Relaxed structures: Fd-3m C(111) on P42/mnm TiO2(110)

11 cells of C(111) on 3 of TiO2(110), with [2-31] along [1-10]; the film is strained by +0.3% and −4.9% in the plane and +0.2% along its normal. The learned potential PET-MAD placed the film on the substrate, for up to three pairs of terminations. DFT then relaxed up to 6 Å on each side of the interface, with the rest of the substrate held and the rest of the film rigid, and the same atoms of each slab alone.

The strained slab of Fd-3m C(111) alone (C154H11), relaxed in r2SCAN+rVV10:
165
Lattice="0 6.4877 0 -8.8722 0 0 0 0 28" pbc="T T F"
C -1.726 0.324 6.914
C -0.67 1.266 6.914
C -0.933 2.672 6.871
C -2.332 3.079 6.882
C -2.602 4.486 6.926
C -1.549 5.425 6.915
C -5.528 0.153 6.984
C -6.613 5.617 6.991
C -5.752 1.482 7.188
C -3.292 2.134 7.17
C -8.851 3.616 7.186
C -6.391 4.288 7.187
C -2.988 0.729 7.574
C -0.293 5.019 7.583
C -8.318 0.937 7.726
C -4.616 2.446 7.684
C -7.525 3.324 7.702
C -3.829 4.824 7.737
C -7.879 5.98 7.721
C -4.267 6.275 7.71
C -7.056 1.871 7.775
C -5.092 3.885 7.765
C -2.478 0.542 9.225
C -8.834 1.096 9.244
C -0.761 5.18 9.199
C -4.782 6.417 9.249
C -6.536 1.695 9.319
C -4.12 2.294 9.3
C -7.973 3.481 9.29
C -5.584 4.036 9.304
C -3.284 4.653 9.269
C -7.33 5.837 9.268
C -1.623 2.865 9.366
C -1.076 0.12 9.65
C -2.707 1.908 9.744
C -0.254 2.487 9.72
C -1.884 4.245 9.681
C -5.91 5.437 9.697
C -5.136 1.292 9.768
C -6.684 3.074 9.841
C -8.321 4.832 9.812
C -3.484 6.029 9.83
C -7.544 0.707 9.855
C -4.288 3.665 9.858
C -1.067 0.127 11.338
C -7.519 0.717 11.338
C -5.1 1.307 11.338
C -2.68 1.897 11.338
C -0.26 2.486 11.338
C -6.713 3.076 11.338
C -4.293 3.666 11.338
C -1.873 4.256 11.338
C -8.326 4.846 11.338
C -5.906 5.435 11.338
C -3.487 6.025 11.338
C -6.173 0.326 11.855
C -3.753 0.916 11.855
C -1.333 1.505 11.855
C -7.786 2.095 11.855
C -5.366 2.685 11.855
C -2.946 3.275 11.855
C -0.527 3.865 11.855
C -6.979 4.454 11.855
C -4.56 5.044 11.855
C -2.14 5.634 11.855
C -8.592 6.224 11.855
C -6.175 0.324 13.397
C -3.755 0.914 13.397
C -1.336 1.503 13.397
C -7.788 2.093 13.397
C -5.369 2.683 13.397
C -2.949 3.273 13.397
C -0.529 3.863 13.397
C -6.982 4.452 13.397
C -4.562 5.042 13.397
C -2.142 5.632 13.397
C -8.595 6.222 13.397
C -2.409 0.522 13.914
C -8.861 1.112 13.914
C -6.442 1.702 13.914
C -4.022 2.292 13.914
C -1.602 2.881 13.914
C -8.055 3.471 13.914
C -5.635 4.061 13.914
C -3.215 4.651 13.914
C -0.796 5.241 13.914
C -7.248 5.83 13.914
C -4.829 6.42 13.914
C -2.411 0.52 15.457
C -8.864 1.11 15.457
C -6.444 1.7 15.457
C -4.024 2.29 15.457
C -1.605 2.88 15.457
C -8.057 3.469 15.457
C -5.637 4.059 15.457
C -3.218 4.649 15.457
C -0.798 5.239 15.457
C -7.251 5.828 15.457
C -4.831 6.418 15.457
C -1.065 0.129 15.974
C -7.517 0.719 15.974
C -5.097 1.309 15.974
C -2.678 1.899 15.974
C -0.258 2.488 15.974
C -6.71 3.078 15.974
C -4.291 3.668 15.974
C -1.871 4.258 15.974
C -8.324 4.848 15.974
C -5.904 5.437 15.974
C -3.484 6.027 15.974
C -1.06 0.133 17.512
C -7.513 0.723 17.512
C -5.093 1.313 17.512
C -2.673 1.903 17.512
C -0.254 2.493 17.512
C -6.706 3.082 17.512
C -4.286 3.672 17.512
C -1.867 4.262 17.512
C -8.319 4.852 17.512
C -5.9 5.441 17.512
C -3.48 6.031 17.512
C -6.165 0.334 18.028
C -3.745 0.924 18.028
C -1.325 1.513 18.028
C -7.778 2.103 18.028
C -5.358 2.693 18.028
C -2.938 3.283 18.028
C -0.519 3.873 18.028
C -6.971 4.462 18.028
C -4.551 5.052 18.028
C -2.132 5.642 18.028
C -8.584 6.232 18.028
C -6.161 0.337 19.571
C -3.741 0.927 19.571
C -1.322 1.517 19.571
C -7.774 2.107 19.571
C -5.354 2.696 19.571
C -2.935 3.286 19.571
C -0.515 3.876 19.571
C -6.968 4.466 19.571
C -4.548 5.056 19.571
C -2.128 5.645 19.571
C -8.581 6.235 19.571
C -2.39 0.539 20.059
C -8.843 1.129 20.059
C -6.423 1.719 20.059
C -4.004 2.309 20.059
C -1.584 2.899 20.059
C -8.037 3.488 20.059
C -5.617 4.078 20.059
C -3.197 4.668 20.059
C -0.777 5.258 20.059
C -7.23 5.848 20.059
C -4.81 6.437 20.059
H -2.386 0.542 21.16
H -8.838 1.132 21.16
H -6.418 1.722 21.16
H -3.999 2.311 21.16
H -1.579 2.901 21.16
H -8.032 3.491 21.16
H -5.612 4.081 21.16
H -3.192 4.671 21.16
H -0.772 5.26 21.16
H -7.225 5.85 21.16
H -4.805 6.44 21.16
